Relaxed surfaces of Ca3Ni6SiB2 (R-3m)

Miller indices refer to the conventional cell with roughly a = 5.2 Å, c = 20.7 Å. A slab's termination, or an adsorbate's site, needn't be the most stable one. Unless it was free, the lattice is the bulk crystal's, which may come from another functional.

A (0001) slab (8 B, 12 Ca, 24 Ni and 4 Si atoms), relaxed in r2SCAN:
48
Lattice="5.1911 0 0 0 8.9913 0 0 0 28.7437" pbc="T T F"
Ca 2.596 1.512 7.682
Ca 0 5.955 7.8
Si 0 8.979 7.843
Ni 0 1.498 9.604
Ni 1.307 3.774 9.631
Ni 3.884 3.774 9.631
Ni 2.596 5.976 9.649
Ni 1.276 8.242 9.618
Ni 3.915 8.242 9.618
Ca 2.596 1.491 10.844
B 0 3.025 10.893
Ca 0 6.008 10.9
B 2.596 7.484 10.913
B 0 0.011 11.019
B 2.596 4.493 10.98
Ni 0 1.55 12.293
Ni 1.276 3.746 12.31
Ni 3.915 3.746 12.31
Ni 2.596 6.011 12.328
Ni 1.325 8.223 12.303
Ni 3.866 8.223 12.303
Ca 2.596 1.495 13.878
Ca 0 6.001 13.896
Si 0 2.983 14.381
Si 2.596 7.507 14.363
Ca 2.596 4.489 14.847
Ca 0 0.004 14.866
Ni 1.271 2.266 16.441
Ni 3.921 2.266 16.441
Ni 0 4.478 16.416
Ni 1.319 6.744 16.434
Ni 3.872 6.744 16.434
Ni 2.596 8.94 16.451
B 2.596 1.487 17.724
B 0 3.005 17.831
Ca 2.596 4.482 17.844
B 0 5.997 17.764
Ca 0 0.007 17.9
B 2.596 7.464 17.85
Ni 2.596 0.001 19.14
Ni 1.319 2.247 19.126
Ni 3.872 2.247 19.126
Ni 0 4.514 19.094
Ni 1.288 6.716 19.112
Ni 3.903 6.716 19.112
Si 2.596 1.511 20.9
Ca 2.596 4.535 20.944
Ca 0 8.978 21.062

A (0001) slab with H added as an adsorbate (16 B, 24 Ca, 1 H, 48 Ni and 8 Si atoms), relaxed in r2SCAN with the first 50 atoms held:
97
Lattice="5.1911 8.9913 0 -5.1911 8.9913 0 0 0 28.7437" pbc="T T F"
Ca -2.596 10.504 6.432
Ca 2.596 10.504 6.432
Ca 0 5.955 6.55
Si 0 8.979 6.593
Ca 0 14.946 6.55
Si 0 17.97 6.593
Ni 0 1.498 8.354
Ni -1.307 3.774 8.381
Ni 1.307 3.774 8.381
Ni -2.596 5.976 8.399
Ni 2.596 5.976 8.399
Ni -3.915 8.242 8.368
Ni -1.276 8.242 8.368
Ni 1.276 8.242 8.368
Ni 3.915 8.242 8.368
Ni 0 10.489 8.354
Ni -1.307 12.765 8.381
Ni 1.307 12.765 8.381
B 0 3.025 9.643
Ca 0 6.008 9.65
Ca -2.596 10.483 9.594
Ca 2.596 10.483 9.594
B 0 12.017 9.643
Ca 0 14.999 9.65
B -2.596 7.484 9.663
B 2.596 7.484 9.663
B -2.596 13.484 9.73
B 2.596 13.484 9.73
B 0 0.011 9.769
B 0 9.003 9.769
Ni 0 1.55 11.043
Ni 0 10.541 11.043
Ni -1.276 3.746 11.06
Ni 1.276 3.746 11.06
Ni -2.596 6.011 11.078
Ni 2.596 6.011 11.078
Ni -3.866 8.223 11.053
Ni -1.325 8.223 11.053
Ni 1.325 8.223 11.053
Ni 3.866 8.223 11.053
Ni -1.276 12.738 11.06
Ni 1.276 12.738 11.06
Ca 0 6.001 12.646
Ca -2.596 10.486 12.628
Ca 2.596 10.486 12.628
Ca 0 14.992 12.646
Si 0 2.983 13.131
Si -2.596 7.507 13.113
Si 2.596 7.507 13.113
Si 0 11.974 13.131
Ca 0 0.005 13.617
Ca 0 8.993 13.614
Ca -2.598 13.481 13.592
Ca 2.598 13.481 13.592
Ni -1.268 2.266 15.196
Ni 1.268 2.266 15.196
Ni 0 4.47 15.163
Ni -3.87 6.747 15.185
Ni -1.327 6.745 15.188
Ni 1.327 6.745 15.188
Ni 3.87 6.747 15.185
Ni -2.596 8.938 15.206
Ni 2.596 8.938 15.206
Ni -1.271 11.254 15.19
Ni 1.271 11.254 15.19
Ni 0 13.468 15.163
B 0 5.994 16.446
B -2.596 10.477 16.479
B 2.596 10.477 16.479
B 0 14.99 16.511
B 0 3.014 16.597
B -2.589 7.464 16.616
B 2.589 7.464 16.616
Ca 0 9.001 16.641
B 0 11.995 16.577
Ca -2.593 13.466 16.58
Ca 2.593 13.466 16.58
Ca 0 0.011 16.655
Ni 0 13.504 17.841
Ni 0 4.544 17.86
Ni -1.265 6.694 17.875
Ni 1.265 6.694 17.875
Ni -2.592 8.993 17.897
Ni 2.592 8.993 17.897
Ni -3.866 11.246 17.884
Ni -1.314 11.24 17.881
Ni 1.314 11.24 17.881
Ni 3.866 11.246 17.884
Ni -1.288 15.703 17.864
Ni 1.288 15.703 17.864
H 0 5.981 18.909
Si -2.602 10.501 19.657
Si 2.602 10.501 19.657
Ca -2.476 13.505 19.681
Ca 2.476 13.505 19.681
Ca 0 9.018 19.8
Ca 0 17.943 19.81

A (0001) slab with H added as an adsorbate (16 B, 24 Ca, 1 H, 48 Ni and 8 Si atoms), relaxed in r2SCAN with the first 50 atoms held:
97
Lattice="5.1911 8.9913 0 -5.1911 8.9913 0 0 0 28.7437" pbc="T T F"
Ca -2.596 10.504 6.432
Ca 2.596 10.504 6.432
Ca 0 5.955 6.55
Si 0 8.979 6.593
Ca 0 14.946 6.55
Si 0 17.97 6.593
Ni 0 1.498 8.354
Ni -1.307 3.774 8.381
Ni 1.307 3.774 8.381
Ni -2.596 5.976 8.399
Ni 2.596 5.976 8.399
Ni -3.915 8.242 8.368
Ni -1.276 8.242 8.368
Ni 1.276 8.242 8.368
Ni 3.915 8.242 8.368
Ni 0 10.489 8.354
Ni -1.307 12.765 8.381
Ni 1.307 12.765 8.381
B 0 3.025 9.643
Ca 0 6.008 9.65
Ca -2.596 10.483 9.594
Ca 2.596 10.483 9.594
B 0 12.017 9.643
Ca 0 14.999 9.65
B -2.596 7.484 9.663
B 2.596 7.484 9.663
B -2.596 13.484 9.73
B 2.596 13.484 9.73
B 0 0.011 9.769
B 0 9.003 9.769
Ni 0 1.55 11.043
Ni 0 10.541 11.043
Ni -1.276 3.746 11.06
Ni 1.276 3.746 11.06
Ni -2.596 6.011 11.078
Ni 2.596 6.011 11.078
Ni -3.866 8.223 11.053
Ni -1.325 8.223 11.053
Ni 1.325 8.223 11.053
Ni 3.866 8.223 11.053
Ni -1.276 12.738 11.06
Ni 1.276 12.738 11.06
Ca 0 6.001 12.646
Ca -2.596 10.486 12.628
Ca 2.596 10.486 12.628
Ca 0 14.992 12.646
Si 0 2.983 13.131
Si -2.596 7.507 13.113
Si 2.596 7.507 13.113
Si 0 11.974 13.131
Ca 0 0.007 13.613
Ca 0 8.993 13.622
Ca -2.595 13.483 13.595
Ca 2.595 13.483 13.595
Ni 0 4.48 15.147
Ni -1.273 2.272 15.184
Ni 1.273 2.272 15.184
Ni -1.316 6.747 15.208
Ni 1.316 6.747 15.208
Ni -3.869 6.755 15.181
Ni 3.869 6.755 15.181
Ni -2.591 8.941 15.207
Ni 2.591 8.941 15.207
Ni -1.272 11.261 15.188
Ni 1.272 11.261 15.188
Ni 0 13.478 15.167
B 0 5.98 16.495
B -2.598 10.486 16.472
B 2.598 10.486 16.472
B 0 14.997 16.504
Ca 0 0.023 16.644
B 0 3.004 16.562
Ca -2.588 4.496 16.591
Ca 2.588 4.496 16.591
B -2.592 7.471 16.618
B 2.592 7.471 16.618
B 0 11.999 16.574
Ca 0 9.015 16.662
Ni 0 4.496 17.818
Ni 0 13.511 17.834
Ni -1.258 6.752 17.9
Ni 1.258 6.752 17.9
Ni -2.608 9.012 17.891
Ni 2.608 9.012 17.891
Ni -3.871 11.257 17.868
Ni -1.32 11.254 17.878
Ni 1.32 11.254 17.878
Ni 3.871 11.257 17.868
Ni -1.283 15.717 17.863
Ni 1.283 15.717 17.863
H 0 6.946 18.978
Si -2.632 10.527 19.651
Si 2.632 10.527 19.651
Ca -2.415 13.529 19.692
Ca 2.415 13.529 19.692
Ca 0 9.168 19.848
Ca 0 17.929 19.805

A (0001) slab with H added as an adsorbate (16 B, 24 Ca, 1 H, 48 Ni and 8 Si atoms), relaxed in r2SCAN with the first 50 atoms held:
97
Lattice="5.1911 8.9913 0 -5.1911 8.9913 0 0 0 28.7437" pbc="T T F"
Ca -2.596 10.504 6.432
Ca 2.596 10.504 6.432
Ca 0 5.955 6.55
Si 0 8.979 6.593
Ca 0 14.946 6.55
Si 0 17.97 6.593
Ni 0 1.498 8.354
Ni -1.307 3.774 8.381
Ni 1.307 3.774 8.381
Ni -2.596 5.976 8.399
Ni 2.596 5.976 8.399
Ni -3.915 8.242 8.368
Ni -1.276 8.242 8.368
Ni 1.276 8.242 8.368
Ni 3.915 8.242 8.368
Ni 0 10.489 8.354
Ni -1.307 12.765 8.381
Ni 1.307 12.765 8.381
B 0 3.025 9.643
Ca 0 6.008 9.65
Ca -2.596 10.483 9.594
Ca 2.596 10.483 9.594
B 0 12.017 9.643
Ca 0 14.999 9.65
B -2.596 7.484 9.663
B 2.596 7.484 9.663
B -2.596 13.484 9.73
B 2.596 13.484 9.73
B 0 0.011 9.769
B 0 9.003 9.769
Ni 0 1.55 11.043
Ni 0 10.541 11.043
Ni -1.276 3.746 11.06
Ni 1.276 3.746 11.06
Ni -2.596 6.011 11.078
Ni 2.596 6.011 11.078
Ni -3.866 8.223 11.053
Ni -1.325 8.223 11.053
Ni 1.325 8.223 11.053
Ni 3.866 8.223 11.053
Ni -1.276 12.738 11.06
Ni 1.276 12.738 11.06
Ca 0 6.001 12.646
Ca -2.596 10.486 12.628
Ca 2.596 10.486 12.628
Ca 0 14.992 12.646
Si 0 2.983 13.131
Si -2.596 7.507 13.113
Si 2.596 7.507 13.113
Si 0 11.974 13.131
Ca 0.001 0.004 13.611
Ca -0.001 8.995 13.611
Ca -2.596 13.48 13.592
Ca 2.596 13.48 13.595
Ni -1.27 2.265 15.187
Ni 1.27 2.264 15.194
Ni -0.001 4.477 15.159
Ni -3.869 6.744 15.177
Ni -1.322 6.744 15.177
Ni 1.319 6.741 15.18
Ni 3.872 6.741 15.18
Ni -2.596 8.949 15.223
Ni 2.596 8.938 15.195
Ni -1.27 11.255 15.194
Ni 1.27 11.256 15.187
Ni 0.001 13.469 15.159
B 0.002 5.997 16.504
B -2.596 10.491 16.492
B 2.596 10.474 16.469
B -0.002 14.988 16.504
B -0.005 3.01 16.577
B -2.596 7.46 16.598
B 2.596 7.463 16.595
Ca 0.006 8.991 16.639
Ca 5.185 8.991 16.639
B 0.005 12.002 16.577
Ca -2.596 13.475 16.585
Ca 2.596 13.469 16.592
Ni -0.003 4.517 17.841
Ni 0.003 13.508 17.841
Ni -1.284 6.704 17.855
Ni 1.287 6.719 17.859
Ni -2.596 8.962 17.919
Ni 2.596 8.991 17.888
Ni -3.875 11.237 17.864
Ni -1.316 11.237 17.864
Ni 1.319 11.235 17.87
Ni 3.872 11.235 17.87
Ni -1.287 15.711 17.859
Ni 1.284 15.696 17.855
H -2.596 8.882 19.528
Si 2.596 10.508 19.646
Ca -2.596 4.529 19.701
Ca 2.596 4.62 19.678
Si -2.596 10.604 19.677
Ca 0.011 8.996 19.798
Ca 5.18 8.996 19.798

A (0001) slab with O added as an adsorbate (16 B, 24 Ca, 48 Ni, 1 O and 8 Si atoms), relaxed in r2SCAN with the first 50 atoms held:
97
Lattice="5.1911 8.9913 0 -5.1911 8.9913 0 0 0 28.7437" pbc="T T F"
Ca -2.596 10.504 6.432
Ca 2.596 10.504 6.432
Ca 0 5.955 6.55
Si 0 8.979 6.593
Ca 0 14.946 6.55
Si 0 17.97 6.593
Ni 0 1.498 8.354
Ni -1.307 3.774 8.381
Ni 1.307 3.774 8.381
Ni -2.596 5.976 8.399
Ni 2.596 5.976 8.399
Ni -3.915 8.242 8.368
Ni -1.276 8.242 8.368
Ni 1.276 8.242 8.368
Ni 3.915 8.242 8.368
Ni 0 10.489 8.354
Ni -1.307 12.765 8.381
Ni 1.307 12.765 8.381
B 0 3.025 9.643
Ca 0 6.008 9.65
Ca -2.596 10.483 9.594
Ca 2.596 10.483 9.594
B 0 12.017 9.643
Ca 0 14.999 9.65
B -2.596 7.484 9.663
B 2.596 7.484 9.663
B -2.596 13.484 9.73
B 2.596 13.484 9.73
B 0 0.011 9.769
B 0 9.003 9.769
Ni 0 1.55 11.043
Ni 0 10.541 11.043
Ni -1.276 3.746 11.06
Ni 1.276 3.746 11.06
Ni -2.596 6.011 11.078
Ni 2.596 6.011 11.078
Ni -3.866 8.223 11.053
Ni -1.325 8.223 11.053
Ni 1.325 8.223 11.053
Ni 3.866 8.223 11.053
Ni -1.276 12.738 11.06
Ni 1.276 12.738 11.06
Ca 0 6.001 12.646
Ca -2.596 10.486 12.628
Ca 2.596 10.486 12.628
Ca 0 14.992 12.646
Si 0 2.983 13.131
Si -2.596 7.507 13.113
Si 2.596 7.507 13.113
Si 0 11.974 13.131
Ca 0.002 0.007 13.64
Ca 0 8.996 13.604
Ca -2.596 13.481 13.587
Ca 2.596 13.481 13.592
Ni -1.282 2.264 15.192
Ni 1.267 2.272 15.194
Ni -0.004 4.479 15.161
Ni -3.883 6.741 15.182
Ni -1.321 6.743 15.175
Ni 1.326 6.75 15.177
Ni 3.877 6.75 15.187
Ni -2.596 8.938 15.197
Ni 2.602 8.95 15.205
Ni -1.277 11.254 15.207
Ni 1.256 11.261 15.2
Ni -0.007 13.458 15.173
B 0 6 16.504
B -2.597 10.476 16.452
B 2.586 10.487 16.487
B -0.003 14.98 16.521
B -0.028 3.007 16.573
B -2.605 7.441 16.583
B 2.603 7.477 16.597
Ca 0.018 9.012 16.621
B -0.02 11.987 16.618
Ca -2.581 13.484 16.565
Ca 2.583 13.47 16.591
Ca -0.005 0.019 16.724
Ni 0.006 4.517 17.835
Ni 1.29 6.721 17.848
Ni -2.558 8.984 17.821
Ni -3.86 11.281 17.82
Ni -1.286 6.726 17.85
Ni 2.581 8.995 17.897
Ni 1.313 11.238 17.898
Ni 3.852 11.263 17.892
Ni -0.009 13.506 17.864
Ni -1.294 15.701 17.865
Ni 1.292 15.696 17.863
Ni -1.307 11.239 17.969
Ca 2.582 4.635 19.637
Si -2.74 10.429 19.553
Ca -2.566 4.537 19.688
Si 2.59 10.5 19.663
Ca 0.06 8.875 19.756
Ca 0.007 17.917 20.011
O -3.417 9.89 20.917

A (0001) slab with O added as an adsorbate (16 B, 24 Ca, 48 Ni, 1 O and 8 Si atoms), relaxed in r2SCAN with the first 50 atoms held:
97
Lattice="5.1911 8.9913 0 -5.1911 8.9913 0 0 0 28.7437" pbc="T T F"
Ca -2.596 10.504 6.432
Ca 2.596 10.504 6.432
Ca 0 5.955 6.55
Si 0 8.979 6.593
Ca 0 14.946 6.55
Si 0 17.97 6.593
Ni 0 1.498 8.354
Ni -1.307 3.774 8.381
Ni 1.307 3.774 8.381
Ni -2.596 5.976 8.399
Ni 2.596 5.976 8.399
Ni -3.915 8.242 8.368
Ni -1.276 8.242 8.368
Ni 1.276 8.242 8.368
Ni 3.915 8.242 8.368
Ni 0 10.489 8.354
Ni -1.307 12.765 8.381
Ni 1.307 12.765 8.381
B 0 3.025 9.643
Ca 0 6.008 9.65
Ca -2.596 10.483 9.594
Ca 2.596 10.483 9.594
B 0 12.017 9.643
Ca 0 14.999 9.65
B -2.596 7.484 9.663
B 2.596 7.484 9.663
B -2.596 13.484 9.73
B 2.596 13.484 9.73
B 0 0.011 9.769
B 0 9.003 9.769
Ni 0 1.55 11.043
Ni 0 10.541 11.043
Ni -1.276 3.746 11.06
Ni 1.276 3.746 11.06
Ni -2.596 6.011 11.078
Ni 2.596 6.011 11.078
Ni -3.866 8.223 11.053
Ni -1.325 8.223 11.053
Ni 1.325 8.223 11.053
Ni 3.866 8.223 11.053
Ni -1.276 12.738 11.06
Ni 1.276 12.738 11.06
Ca 0 6.001 12.646
Ca -2.596 10.486 12.628
Ca 2.596 10.486 12.628
Ca 0 14.992 12.646
Si 0 2.983 13.131
Si -2.596 7.507 13.113
Si 2.596 7.507 13.113
Si 0 11.974 13.131
Ca -0.005 0.007 13.633
Ca 0.005 8.998 13.633
Ca -2.596 13.482 13.616
Ca 2.596 13.482 13.597
Ni -1.284 2.266 15.197
Ni 1.251 2.281 15.19
Ni -0.008 4.483 15.169
Ni 1.318 6.744 15.182
Ni 3.873 6.744 15.182
Ni -3.871 6.76 15.179
Ni -1.32 6.76 15.179
Ni 2.596 8.949 15.204
Ni -2.596 8.96 15.154
Ni -1.251 11.272 15.19
Ni 1.284 11.257 15.197
Ni 0.008 13.474 15.169
B -2.596 10.498 16.433
B -0.021 6.002 16.509
B 2.596 10.481 16.501
B 0.021 14.993 16.509
B -0.028 3.015 16.59
B -2.596 7.489 16.58
B 2.596 7.463 16.584
B 0.028 12.007 16.59
Ca -2.596 13.477 16.65
Ca 2.596 13.478 16.598
Ca 0.033 9.008 16.697
Ca 5.158 9.008 16.697
Ni -0.028 4.529 17.847
Ni 1.269 6.736 17.834
Ni -2.596 9.011 17.79
Ni -3.874 11.214 17.837
Ni -1.317 11.214 17.837
Ni 0.028 13.52 17.847
Ni -1.269 15.728 17.834
Ni -3.884 6.744 17.865
Ni -1.307 6.744 17.865
Ni 2.596 8.982 17.895
Ni 1.326 11.245 17.921
Ni 3.865 11.245 17.921
Si 2.596 10.39 19.674
Si -2.596 11.153 19.688
Ca 2.596 13.456 19.699
Ca 2.596 5.137 19.792
Ca -4.663 9.077 19.94
Ca -0.528 9.077 19.94
O -2.596 9.814 20.696

A (0001) slab (16 B, 24 Ca, 48 Ni and 8 Si atoms), relaxed in r2SCAN with the first 50 atoms held:
96
Lattice="5.1911 8.9913 0 -5.1911 8.9913 0 0 0 28.7437" pbc="T T F"
Ca -2.596 10.504 6.432
Ca 2.596 10.504 6.432
Ca 0 5.955 6.55
Si 0 8.979 6.593
Ca 0 14.946 6.55
Si 0 17.97 6.593
Ni 0 1.498 8.354
Ni -1.307 3.774 8.381
Ni 1.307 3.774 8.381
Ni -2.596 5.976 8.399
Ni 2.596 5.976 8.399
Ni -3.915 8.242 8.368
Ni -1.276 8.242 8.368
Ni 1.276 8.242 8.368
Ni 3.915 8.242 8.368
Ni 0 10.489 8.354
Ni -1.307 12.765 8.381
Ni 1.307 12.765 8.381
B 0 3.025 9.643
Ca 0 6.008 9.65
Ca -2.596 10.483 9.594
Ca 2.596 10.483 9.594
B 0 12.017 9.643
Ca 0 14.999 9.65
B -2.596 7.484 9.663
B 2.596 7.484 9.663
B -2.596 13.484 9.73
B 2.596 13.484 9.73
B 0 0.011 9.769
B 0 9.003 9.769
Ni 0 1.55 11.043
Ni 0 10.541 11.043
Ni -1.276 3.746 11.06
Ni 1.276 3.746 11.06
Ni -2.596 6.011 11.078
Ni 2.596 6.011 11.078
Ni -3.866 8.223 11.053
Ni -1.325 8.223 11.053
Ni 1.325 8.223 11.053
Ni 3.866 8.223 11.053
Ni -1.276 12.738 11.06
Ni 1.276 12.738 11.06
Ca 0 6.001 12.646
Ca -2.596 10.486 12.628
Ca 2.596 10.486 12.628
Ca 0 14.992 12.646
Si 0 2.983 13.131
Si -2.596 7.507 13.113
Si 2.596 7.507 13.113
Si 0 11.974 13.131
Ca 0 0.005 13.614
Ca 0 8.996 13.614
Ca -2.596 13.481 13.596
Ca 2.596 13.481 13.595
Ni -1.27 2.267 15.189
Ni 1.272 2.267 15.189
Ni 0.001 4.48 15.163
Ni -3.872 6.745 15.181
Ni -1.319 6.745 15.181
Ni 1.32 6.745 15.182
Ni 3.871 6.745 15.182
Ni -2.596 8.94 15.198
Ni 2.596 8.943 15.198
Ni -1.272 11.259 15.189
Ni 1.27 11.258 15.189
Ni -0.001 13.471 15.163
B 0.001 5.998 16.512
B -2.596 10.476 16.474
B 2.596 10.481 16.473
B -0.001 14.989 16.512
Ca 0.001 0.008 16.647
B 0.001 3.008 16.577
B -2.596 7.466 16.599
B 2.596 7.469 16.599
Ca -0.001 8.999 16.647
B -0.001 12 16.577
Ca -2.596 13.473 16.592
Ca 2.596 13.474 16.591
Ni 0.001 4.515 17.844
Ni -0.001 13.506 17.844
Ni -1.289 6.716 17.86
Ni 1.289 6.717 17.859
Ni -2.596 8.991 17.892
Ni 2.596 8.995 17.888
Ni -3.871 11.241 17.872
Ni -1.32 11.241 17.872
Ni 1.318 11.242 17.873
Ni 3.873 11.242 17.873
Ni -1.289 15.708 17.859
Ni 1.289 15.707 17.86
Si -2.596 10.509 19.646
Si 2.596 10.507 19.646
Ca -2.596 4.542 19.69
Ca 2.596 4.543 19.692
Ca -0.002 8.979 19.806
Ca 0.002 17.971 19.806

A (0001) slab (8 B, 12 Ca, 24 Ni and 4 Si atoms), relaxed in RPBE:
48
Lattice="5.2925 0 0 0 9.1669 0 0 0 29.0108" pbc="T T F"
Ca 2.646 1.454 7.697
Ca 0 6.115 7.812
Si 0 9.159 7.849
Ni 0 1.525 9.651
Ni 1.331 3.847 9.676
Ni 3.961 3.847 9.676
Ni 2.646 6.097 9.698
Ni 1.301 8.407 9.666
Ni 3.992 8.407 9.666
Ca 2.646 1.529 10.913
B 0 3.086 10.96
B 2.646 4.581 11.042
Ca 0 6.122 10.968
B 2.646 7.633 10.981
B 0 0.013 11.086
Ni 0 1.58 12.377
Ni 1.302 3.82 12.397
Ni 3.991 3.82 12.397
Ni 2.646 6.129 12.412
Ni 1.35 8.386 12.386
Ni 3.942 8.386 12.386
Ca 2.646 1.523 14.016
Ca 0 6.119 14.035
Si 0 3.042 14.516
Si 2.646 7.653 14.495
Ca 0 0.005 14.995
Ca 2.646 4.576 14.975
Ni 1.296 2.309 16.625
Ni 3.996 2.309 16.625
Ni 0 4.565 16.599
Ni 1.345 6.874 16.614
Ni 3.948 6.874 16.614
Ni 2.646 9.115 16.634
B 2.646 1.515 17.925
B 0 3.062 18.03
Ca 2.646 4.573 18.043
B 0 6.114 17.968
B 2.646 7.609 18.05
Ca 0 9.166 18.097
Ni 1.346 2.288 19.345
Ni 3.947 2.288 19.345
Ni 0 4.598 19.313
Ni 1.315 6.848 19.335
Ni 3.977 6.848 19.335
Ni 2.646 0.002 19.36
Si 2.646 1.536 21.162
Ca 2.646 4.58 21.199
Ca 0 0.074 21.314

A (0001) slab with H added as an adsorbate (8 B, 12 Ca, 1 H, 24 Ni and 4 Si atoms), relaxed in RPBE with the first 39 atoms held:
49
Lattice="5.2925 0 0 0 9.1669 0 0 0 29.0108" pbc="T T F"
Ca 2.646 1.454 6.447
Ca 0 6.115 6.562
Si 0 9.159 6.599
Ni 0 1.525 8.401
Ni 1.331 3.847 8.426
Ni 3.961 3.847 8.426
Ni 2.646 6.097 8.448
Ni 1.301 8.407 8.416
Ni 3.992 8.407 8.416
Ca 2.646 1.529 9.663
B 0 3.086 9.71
Ca 0 6.122 9.718
B 2.646 7.633 9.731
B 0 0.013 9.836
B 2.646 4.581 9.792
Ni 0 1.58 11.127
Ni 1.302 3.82 11.147
Ni 3.991 3.82 11.147
Ni 1.35 8.386 11.136
Ni 3.942 8.386 11.136
Ni 2.646 6.129 11.162
Ca 2.646 1.523 12.766
Ca 0 6.119 12.785
Si 2.646 7.653 13.245
Si 0 3.042 13.266
Ca 0 0.005 13.745
Ca 2.646 4.576 13.725
Ni 0 4.565 15.349
Ni 1.296 2.309 15.375
Ni 3.996 2.309 15.375
Ni 1.345 6.874 15.364
Ni 3.948 6.874 15.364
Ni 2.646 9.115 15.384
B 2.646 1.515 16.675
B 0 6.114 16.718
B 0 3.062 16.78
Ca 2.646 4.573 16.793
B 2.646 7.609 16.8
Ca 0 9.166 16.847
Ni 0 4.583 18.046
Ni 2.646 0.023 18.096
Ni 1.347 2.301 18.095
Ni 3.946 2.301 18.095
Ni 1.29 6.888 18.119
Ni 4.003 6.888 18.119
H 0 7.158 19.203
Si 2.646 1.552 19.91
Ca 2.646 4.574 19.929
Ca 0 0.217 20.097

A (0001) slab with H added as an adsorbate (8 B, 12 Ca, 1 H, 24 Ni and 4 Si atoms), relaxed in RPBE with the first 39 atoms held:
49
Lattice="5.2925 0 0 0 9.1669 0 0 0 29.0108" pbc="T T F"
Ca 2.646 1.454 6.447
Ca 0 6.115 6.562
Si 0 9.159 6.599
Ni 0 1.525 8.401
Ni 1.331 3.847 8.426
Ni 3.961 3.847 8.426
Ni 2.646 6.097 8.448
Ni 1.301 8.407 8.416
Ni 3.992 8.407 8.416
Ca 2.646 1.529 9.663
B 0 3.086 9.71
Ca 0 6.122 9.718
B 2.646 7.633 9.731
B 0 0.013 9.836
B 2.646 4.581 9.792
Ni 0 1.58 11.127
Ni 1.302 3.82 11.147
Ni 3.991 3.82 11.147
Ni 1.35 8.386 11.136
Ni 3.942 8.386 11.136
Ni 2.646 6.129 11.162
Ca 2.646 1.523 12.766
Ca 0 6.119 12.785
Si 2.646 7.653 13.245
Si 0 3.042 13.266
Ca 0 0.005 13.745
Ca 2.646 4.576 13.725
Ni 0 4.565 15.349
Ni 1.296 2.309 15.375
Ni 3.996 2.309 15.375
Ni 1.345 6.874 15.364
Ni 3.948 6.874 15.364
Ni 2.646 9.115 15.384
B 2.646 1.515 16.675
B 0 6.114 16.718
B 0 3.062 16.78
Ca 2.646 4.573 16.793
B 2.646 7.609 16.8
Ca 0 9.166 16.847
Ni 2.645 0.002 18.103
Ni 1.346 2.294 18.097
Ni 3.947 2.292 18.096
Ni 0.001 4.615 18.101
Ni 1.302 6.831 18.115
Ni 3.994 6.827 18.121
H 5.251 6.064 19.172
Si 2.645 1.516 19.917
Ca 2.688 4.523 19.952
Ca 5.291 0.115 20.076

A (0001) slab with H added as an adsorbate (8 B, 12 Ca, 1 H, 24 Ni and 4 Si atoms), relaxed in RPBE with the first 39 atoms held:
49
Lattice="5.2925 0 0 0 9.1669 0 0 0 29.0108" pbc="T T F"
Ca 2.646 1.454 6.447
Ca 0 6.115 6.562
Si 0 9.159 6.599
Ni 0 1.525 8.401
Ni 1.331 3.847 8.426
Ni 3.961 3.847 8.426
Ni 2.646 6.097 8.448
Ni 1.301 8.407 8.416
Ni 3.992 8.407 8.416
Ca 2.646 1.529 9.663
B 0 3.086 9.71
Ca 0 6.122 9.718
B 2.646 7.633 9.731
B 0 0.013 9.836
B 2.646 4.581 9.792
Ni 0 1.58 11.127
Ni 1.302 3.82 11.147
Ni 3.991 3.82 11.147
Ni 1.35 8.386 11.136
Ni 3.942 8.386 11.136
Ni 2.646 6.129 11.162
Ca 2.646 1.523 12.766
Ca 0 6.119 12.785
Si 2.646 7.653 13.245
Si 0 3.042 13.266
Ca 0 0.005 13.745
Ca 2.646 4.576 13.725
Ni 0 4.565 15.349
Ni 1.296 2.309 15.375
Ni 3.996 2.309 15.375
Ni 1.345 6.874 15.364
Ni 3.948 6.874 15.364
Ni 2.646 9.115 15.384
B 2.646 1.515 16.675
B 0 6.114 16.718
B 0 3.062 16.78
Ca 2.646 4.573 16.793
B 2.646 7.609 16.8
Ca 0 9.166 16.847
Ni 5.258 4.585 18.047
Ni 2.677 0.016 18.094
Ni 1.348 2.289 18.106
Ni 3.95 2.293 18.098
Ni 3.971 6.849 18.065
Ni 1.309 6.85 18.173
H 1.152 6.797 19.766
Si 2.709 1.524 19.913
Ca 2.358 4.594 19.943
Ca 0.122 9.121 20.061
